Relaxed crystal structures

NaScSiO4 (Pnma), relaxed in r2SCAN:
{"group": "Pnma", "cell": {"a": 10.634, "b": 6.123, "c": 5.007}, "sites": [["Na", "4a", 0, 0, 0], ["Sc", "4c", 0.2221, 0.25, 0.505], ["Si", "4c", 0.3971, 0.25, 0.9475], ["O", "4c", 0.0424, 0.25, 0.6531], ["O", "4c", 0.3828, 0.25, 0.2667], ["O", "8d", 0.1772, 0.5453, 0.2992]]}

KLaSiO4 (P21/c), relaxed in r2SCAN:
{"group": "P2_1/n", "cell": {"a": 5.563, "b": 7.296, "c": 9.578, "beta": 91.51}, "sites": [["K", "4e", 0.2542, 0.3488, 0.5825], ["La", "4e", 0.2659, 0.0005, 0.3069], ["Si", "4e", 0.2493, 0.7706, 0.584], ["O", "4e", 0.2684, 0.993, 0.5708], ["O", "4e", 0.006, 0.7167, 0.6662], ["O", "4e", 0.4899, 0.6994, 0.6686], ["O", "4e", 0.2421, 0.6881, 0.4246]]}
